Relaxed crystal structures

K2Ba2SCl4 (I4/mmm), relaxed in r2SCAN:
{"group": "I4/mmm", "cell": {"a": 6.09, "c": 15.42}, "sites": [["K", "4e", 0, 0, 0.213], ["Ba", "4c", 0, 0.5, 0], ["S", "2a", 0, 0, 0], ["Cl", "4d", 0, 0.5, 0.25], ["Cl", "4e", 0, 0, 0.4019]]}

K2Ba2SCl4 (Cmc21), relaxed in r2SCAN:
{"group": "Cmc2_1", "cell": {"a": 4.333, "b": 14.953, "c": 18.7}, "sites": [["K", "4a", 0, -0.0061, 0], ["Ba", "4a", 0, 0.2729, 0.1064], ["K", "4a", 0, 0.2717, 0.3867], ["Ba", "4a", 0, 0.5034, 0.2416], ["Cl", "4a", 0, 0.157, 0.2454], ["Cl", "4a", 0, 0.6382, 0.0475], ["Cl", "4a", 0, 0.6478, 0.4518], ["S", "4a", 0, 0.9048, 0.1513], ["Cl", "4a", 0, 0.9212, 0.3507]]}

K2Ba2SCl4 (P4/nmm), relaxed in r2SCAN:
{"group": "P4/nmm", "origin": 1, "cell": {"a": 4.567, "c": 27.286}, "sites": [["Cl", "2a", 0, 0, 0], ["Ba", "2c", 0, 0.5, 0.0748], ["Cl", "2c", 0, 0.5, -0.1028], ["S", "2c", 0, 0.5, 0.2069], ["Ba", "2c", 0, 0.5, -0.2126], ["K", "2c", 0, 0.5, 0.3261], ["Cl", "2c", 0, 0.5, -0.3292], ["Cl", "2c", 0, 0.5, 0.4421], ["K", "2c", 0, 0.5, -0.4434]]}

K2Ba2SCl4 (P21/m), relaxed in r2SCAN:
{"group": "P2_1/m", "cell": {"a": 55.513, "b": 4.571, "c": 9.089, "beta": 90.05}, "sites": [["Ba", "2e", 0.0371, 0.25, 0.1264], ["Ba", "2e", 0.0372, 0.75, 0.6176], ["Cl", "2e", 0.0197, 0.25, 0.4347], ["Cl", "2e", 0.0527, 0.75, 0.9304], ["Cl", "2e", 0.0049, 0.25, 0.8308], ["Cl", "2e", 0.0698, 0.75, 0.3347], ["Ba", "2e", 0.1076, 0.75, 0.8743], ["Ba", "2e", 0.1166, 0.25, 0.3703], ["Cl", "2e", 0.1331, 0.75, 0.581], ["Cl", "2e", 0.0927, 0.25, 0.0644], ["Cl", "2e", 0.1357, 0.75, 0.1688], ["Cl", "2e", 0.0812, 0.25, 0.6655], ["K", "2e", 0.1887, 0.75, 0.1233], ["K", "2e", 0.1878, 0.75, 0.6229], ["Cl", "2e", 0.1845, 0.25, 0.3758], ["Cl", "2e", 0.1854, 0.25, 0.8722], ["K", "2e", 0.2425, 0.25, 0.3744], ["K", "2e", 0.2426, 0.25, 0.8732], ["Cl", "2e", 0.2438, 0.75, 0.1244], ["Cl", "2e", 0.2434, 0.75, 0.6233], ["K", "2e", 0.2996, 0.75, 0.1243], ["K", "2e", 0.2994, 0.75, 0.624], ["Cl", "2e", 0.2993, 0.25, 0.3744], ["Cl", "2e", 0.2993, 0.25, 0.874], ["K", "2e", 0.3562, 0.25, 0.3745], ["K", "2e", 0.3562, 0.25, 0.8743], ["Cl", "2e", 0.3558, 0.75, 0.1245], ["Cl", "2e", 0.3558, 0.75, 0.6244], ["Ba", "2e", 0.4138, 0.75, 0.1247], ["Ba", "2e", 0.4138, 0.75, 0.6247], ["S", "2e", 0.4137, 0.25, 0.3747], ["S", "2e", 0.4137, 0.25, 0.8747], ["Ba", "2e", 0.4711, 0.25, 0.3749], ["Ba", "2e", 0.4711, 0.25, 0.8749], ["S", "2e", 0.471, 0.75, 0.1249], ["S", "2e", 0.471, 0.75, 0.6249]]}

K2Ba2SCl4 (Pm), relaxed in r2SCAN:
{"group": "Pm", "cell": {"a": 55.529, "b": 4.571, "c": 9.094, "beta": 90.06}, "sites": [["Ba", "1a", 0.0371, 0, 0.1264], ["Ba", "1b", 0.0371, 0.5, 0.6164], ["Cl", "1a", 0.0195, 0, 0.4342], ["Cl", "1b", 0.0524, 0.5, 0.9294], ["Cl", "1a", 0.0047, 0, 0.8304], ["Cl", "1b", 0.0697, 0.5, 0.3339], ["Ba", "1b", 0.1071, 0.5, 0.8725], ["Ba", "1a", 0.1173, 0, 0.369], ["Cl", "1b", 0.1325, 0.5, 0.5798], ["Cl", "1a", 0.0925, 0, 0.064], ["Cl", "1b", 0.1348, 0.5, 0.1664], ["Cl", "1a", 0.0812, 0, 0.664], ["Ba", "1b", -0.0372, 0.5, 0.8731], ["Ba", "1a", -0.0373, 0, 0.3818], ["Cl", "1b", -0.0198, 0.5, 0.5647], ["Cl", "1a", -0.0528, 0, 0.069], ["Cl", "1b", -0.005, 0.5, 0.169], ["Cl", "1a", -0.07, 0, 0.6644], ["Ba", "1a", -0.1076, 0, 0.125], ["Ba", "1b", -0.1166, 0.5, 0.629], ["Cl", "1a", -0.1332, 0, 0.418], ["Cl", "1b", -0.0927, 0.5, 0.9349], ["Cl", "1a", -0.1358, 0, 0.8305], ["Cl", "1b", -0.0813, 0.5, 0.3337], ["Ba", "1b", 0.1895, 0.5, 0.1214], ["Ba", "1b", 0.189, 0.5, 0.6216], ["S", "1a", 0.187, 0, 0.3729], ["S", "1a", 0.1878, 0, 0.8711], ["Ba", "1a", 0.2454, 0, 0.3725], ["Ba", "1a", 0.2456, 0, 0.8718], ["S", "1b", 0.2461, 0.5, 0.1227], ["S", "1b", 0.2458, 0.5, 0.6218], ["Ba", "1b", 0.3037, 0.5, 0.1228], ["Ba", "1b", 0.3036, 0.5, 0.6225], ["S", "1a", 0.3035, 0, 0.3728], ["S", "1a", 0.3036, 0, 0.8725], ["Ba", "1a", 0.3609, 0, 0.373], ["Ba", "1a", 0.3609, 0, 0.873], ["S", "1b", 0.361, 0.5, 0.123], ["S", "1b", 0.3609, 0.5, 0.623], ["K", "1b", 0.4184, 0.5, 0.1234], ["K", "1b", 0.4184, 0.5, 0.6233], ["Cl", "1a", 0.4188, 0, 0.3734], ["Cl", "1a", 0.4188, 0, 0.8733], ["K", "1a", 0.4752, 0, 0.3737], ["K", "1a", 0.4752, 0, 0.8736], ["Cl", "1b", 0.4751, 0.5, 0.1237], ["Cl", "1b", 0.4751, 0.5, 0.6237], ["K", "1b", 0.5315, 0.5, 0.124], ["K", "1b", 0.5315, 0.5, 0.6239], ["Cl", "1a", 0.5314, 0, 0.3739], ["Cl", "1a", 0.5314, 0, 0.8739], ["K", "1a", 0.5878, 0, 0.3742], ["K", "1a", 0.5878, 0, 0.8742], ["Cl", "1b", 0.5878, 0.5, 0.1243], ["Cl", "1b", 0.5878, 0.5, 0.6242], ["K", "1b", 0.6442, 0.5, 0.1246], ["K", "1b", 0.6442, 0.5, 0.6244], ["Cl", "1a", 0.6441, 0, 0.3746], ["Cl", "1a", 0.644, 0, 0.8745], ["K", "1a", 0.7004, 0, 0.375], ["K", "1a", 0.7002, 0, 0.8747], ["Cl", "1b", 0.7005, 0.5, 0.125], ["Cl", "1b", 0.7006, 0.5, 0.6246], ["K", "1b", 0.7572, 0.5, 0.1258], ["K", "1b", 0.7574, 0.5, 0.6246], ["Cl", "1a", 0.7564, 0, 0.3758], ["Cl", "1a", 0.756, 0, 0.8745], ["K", "1a", 0.8121, 0, 0.3763], ["K", "1a", 0.8111, 0, 0.8758], ["Cl", "1b", 0.8143, 0.5, 0.1269], ["Cl", "1b", 0.8153, 0.5, 0.6235]]}

K2Ba2SCl4 (Cm), relaxed in r2SCAN:
{"group": "Cm", "cell": {"a": 110.914, "b": 4.493, "c": 9.137, "beta": 90}, "sites": [["Ba", "2a", 0, 0, 0.12], ["Ba", "2a", -0.0008, 0.5, 0.62], ["Cl", "2a", -0.009, 0, 0.4264], ["Cl", "2a", 0.0082, 0.5, 0.9264], ["Cl", "2a", -0.0166, 0, 0.8329], ["Cl", "2a", 0.0157, 0.5, 0.333], ["Ba", "2a", 0.037, 0.5, 0.8642], ["Ba", "2a", 0.0368, 0, 0.3741], ["Cl", "2a", 0.028, 0, 0.0657], ["Cl", "2a", 0.0212, 0, 0.6608], ["Cl", "2a", 0.0488, 0.5, 0.5535], ["Cl", "2a", 0.0523, 0.5, 0.1739], ["Cl", "2a", 0.0558, 0, 0.8564], ["Ba", "2a", -0.0378, 0, 0.3641], ["Ba", "2a", -0.0376, 0.5, 0.8741], ["Cl", "2a", -0.0288, 0.5, 0.5656], ["Cl", "2a", -0.0221, 0.5, 0.1607], ["Cl", "2a", -0.0497, 0, 0.0535], ["Cl", "2a", -0.0532, 0, 0.6738], ["Cl", "2a", -0.0567, 0.5, 0.3563], ["Ba", "2a", 0.074, 0, 0.1151], ["K", "2a", 0.0761, 0, 0.6269], ["Cl", "2a", 0.0799, 0.5, 0.3587], ["Cl", "2a", 0.0809, 0.5, 0.8936], ["Ba", "2a", -0.0748, 0.5, 0.6151], ["K", "2a", -0.0769, 0.5, 0.127], ["Cl", "2a", -0.0807, 0, 0.8589], ["Cl", "2a", -0.0818, 0, 0.3935], ["K", "2a", 0.107, 0.5, 0.3752], ["K", "2a", 0.1076, 0.5, 0.8721], ["Cl", "2a", 0.1051, 0, 0.124], ["Cl", "2a", 0.1064, 0, 0.6239], ["K", "2a", 0.1345, 0, 0.1242], ["K", "2a", 0.1348, 0, 0.6231], ["Cl", "2a", 0.135, 0.5, 0.3726], ["Cl", "2a", 0.1353, 0.5, 0.875], ["K", "2a", 0.1634, 0.5, 0.3733], ["K", "2a", 0.1635, 0.5, 0.8739], ["Cl", "2a", 0.163, 0, 0.1239], ["Cl", "2a", 0.1631, 0, 0.6234], ["Ba", "2a", 0.1922, 0, 0.1236], ["Ba", "2a", 0.1922, 0, 0.6235], ["S", "2a", 0.1922, 0.5, 0.3735], ["S", "2a", 0.1922, 0.5, 0.8736], ["Ba", "2a", 0.2209, 0.5, 0.3735], ["Ba", "2a", 0.221, 0.5, 0.8736], ["S", "2a", 0.2209, 0, 0.1235], ["S", "2a", 0.2209, 0, 0.6235], ["Ba", "2a", 0.25, 0, 0.1235], ["Ba", "2a", 0.25, 0, 0.6235], ["S", "2a", 0.25, 0.5, 0.3735], ["S", "2a", 0.25, 0.5, 0.8735], ["Ba", "2a", 0.2787, 0.5, 0.3735], ["Ba", "2a", 0.2787, 0.5, 0.8735], ["S", "2a", 0.2787, 0, 0.1235], ["S", "2a", 0.2787, 0, 0.6235], ["K", "2a", 0.3076, 0, 0.1235], ["K", "2a", 0.3076, 0, 0.6237], ["Cl", "2a", 0.3078, 0.5, 0.3738], ["Cl", "2a", 0.3078, 0.5, 0.8736], ["K", "2a", 0.3359, 0.5, 0.3741], ["K", "2a", 0.336, 0.5, 0.8733], ["Cl", "2a", 0.336, 0, 0.1236], ["Cl", "2a", 0.3361, 0, 0.624], ["K", "2a", 0.3643, 0, 0.1232], ["K", "2a", 0.3646, 0, 0.6243], ["Cl", "2a", 0.3639, 0.5, 0.3752], ["Cl", "2a", 0.3642, 0.5, 0.8725], ["K", "2a", 0.3916, 0.5, 0.3722], ["K", "2a", 0.3922, 0.5, 0.8753], ["Cl", "2a", 0.3927, 0, 0.124], ["Cl", "2a", 0.3941, 0, 0.6242]]}

K2Ba2SCl4 (Pmm2), relaxed in r2SCAN:
{"group": "Pmm2", "cell": {"a": 4.485, "b": 8.966, "c": 21.341}, "sites": [["Cl", "2h", 0.5, 0.2061, 0], ["Cl", "1b", 0, 0.5, 0.0161], ["Ba", "2g", 0, 0.2368, 0.1187], ["S", "1c", 0.5, 0, 0.1421], ["Cl", "1d", 0.5, 0.5, 0.1435], ["S", "2g", 0, 0.2537, 0.2782], ["Ba", "1c", 0.5, 0, 0.2818], ["Ba", "1d", 0.5, 0.5, 0.286], ["K", "2g", 0, 0.2483, 0.4297], ["Cl", "1c", 0.5, 0, 0.4366], ["Cl", "1d", 0.5, 0.5, 0.4361], ["Cl", "2g", 0, 0.2489, 0.5802], ["K", "1c", 0.5, 0, 0.5817], ["K", "1d", 0.5, 0.5, 0.5812], ["K", "2g", 0, 0.2568, 0.7244], ["Cl", "1c", 0.5, 0, 0.7377], ["Cl", "1d", 0.5, 0.5, 0.731], ["Cl", "2g", 0, 0.2489, 0.8658], ["Ba", "1c", 0.5, 0, 0.8909], ["Ba", "1d", 0.5, 0.5, 0.9238]]}

K2Ba2SCl4 (C2/m), relaxed in r2SCAN:
{"group": "C2/m", "cell": {"a": 15.136, "b": 4.497, "c": 11.288, "beta": 120.56}, "sites": [["S", "2c", 0, 0, 0.5], ["Cl", "4i", 0.2044, 0, 0.3319], ["Ba", "4i", 0.4203, 0, 0.6128], ["Cl", "4i", 0.6166, 0, 0.8818], ["K", "4i", 0.7794, 0, 0.1895]]}

K3BaCl5 (Pmm2), relaxed in r2SCAN:
{"group": "Pmm2", "cell": {"a": 4.424, "b": 8.995, "c": 21.191}, "sites": [["Cl", "2h", 0.5, 0.2028, 0], ["Cl", "1b", 0, 0.5, 0.0034], ["Ba", "2g", 0, 0.2495, 0.0969], ["Cl", "1c", 0.5, 0, 0.1399], ["Cl", "1d", 0.5, 0.5, 0.1369], ["Cl", "2g", 0, 0.2502, 0.2633], ["K", "1c", 0.5, 0, 0.2792], ["K", "1d", 0.5, 0.5, 0.2775], ["K", "2g", 0, 0.2505, 0.4217], ["Cl", "1c", 0.5, 0, 0.4228], ["Cl", "1d", 0.5, 0.5, 0.4221], ["Cl", "2g", 0, 0.2504, 0.5674], ["K", "1c", 0.5, 0, 0.5731], ["K", "1d", 0.5, 0.5, 0.5737], ["K", "2g", 0, 0.2515, 0.7173], ["Cl", "1c", 0.5, 0, 0.7194], ["Cl", "1d", 0.5, 0.5, 0.7214], ["Cl", "2g", 0, 0.2675, 0.8586], ["K", "1c", 0.5, 0, 0.8779], ["Ba", "1d", 0.5, 0.5, 0.9014]]}

K2Ba2SCl4 (P21/c), relaxed in r2SCAN:
{"group": "P2_1/c", "cell": {"a": 30.748, "b": 8.479, "c": 8.426, "beta": 90.53}, "sites": [["K", "4e", 0.0248, 0.0244, 0.2468], ["K", "4e", 0.1243, 0.164, 0.5793], ["K", "4e", 0.2248, 0.0147, 0.2473], ["K", "4e", 0.2725, 0.5048, 0.2442], ["Ba", "4e", 0.1243, 0.6479, 0.3905], ["Ba", "4e", 0.3794, 0.1531, 0.3979], ["Ba", "4e", 0.3794, 0.6531, 0.5936], ["Ba", "4e", 0.4772, -0.0001, 0.7491], ["S", "4e", 0.441, 0.1532, 0.0885], ["S", "4e", 0.4409, 0.6533, 0.9073], ["Cl", "4e", 0.0579, 0.1386, 0.894], ["Cl", "4e", 0.0588, 0.6585, 0.085], ["Cl", "4e", 0.1246, 0.5089, 0.7412], ["Cl", "4e", 0.1901, 0.1431, 0.8923], ["Cl", "4e", 0.1902, 0.6639, 0.0925], ["Cl", "4e", 0.3078, 0.6544, 0.8954], ["Cl", "4e", 0.3081, 0.158, 0.0917], ["Cl", "4e", 0.3715, 0.5005, 0.2458]]}
